Relaxed crystal structures

CoNiSi (C2/m), relaxed in r2SCAN:
{"group": "C2/m", "cell": {"a": 7.076, "b": 3.73, "c": 4.828, "beta": 93.06}, "sites": [["Co", "4i", 0.3165, 0, 0.2205], ["Ni", "2a", 0, 0, 0], ["Ni", "2c", 0, 0, 0.5], ["Si", "4i", 0.3569, 0, 0.7274]]}

CoNiSi (C2/m), no spin, relaxed in r2SCAN:
{"group": "C2/m", "cell": {"a": 7.401, "b": 3.577, "c": 4.829, "beta": 102.4}, "sites": [["Co", "4i", 0.3272, 0, 0.1945], ["Ni", "2a", 0, 0, 0], ["Ni", "2c", 0, 0, 0.5], ["Si", "4i", 0.3434, 0, 0.7022]]}

MnCoSi (P63/mmc), no spin, relaxed in r2SCAN:
{"group": "P6_3/mmc", "cell": {"a": 3.921, "c": 4.777}, "sites": [["Mn", "2a", 0, 0, 0], ["Co", "2c", "1/3", "2/3", 0.25], ["Si", "2d", "1/3", "2/3", 0.75]]}

VRuSi (P63/mmc), relaxed in r2SCAN:
{"group": "P6_3/mmc", "cell": {"a": 4.231, "c": 5.021}, "sites": [["V", "2a", 0, 0, 0], ["Ru", "2c", "1/3", "2/3", 0.25], ["Si", "2d", "1/3", "2/3", 0.75]]}

BaBeSi (P63/mmc), relaxed in r2SCAN:
{"group": "P6_3/mmc", "cell": {"a": 4.12, "c": 9.963}, "sites": [["Ba", "2a", 0, 0, 0], ["Be", "2c", "1/3", "2/3", 0.25], ["Si", "2d", "1/3", "2/3", 0.75]]}
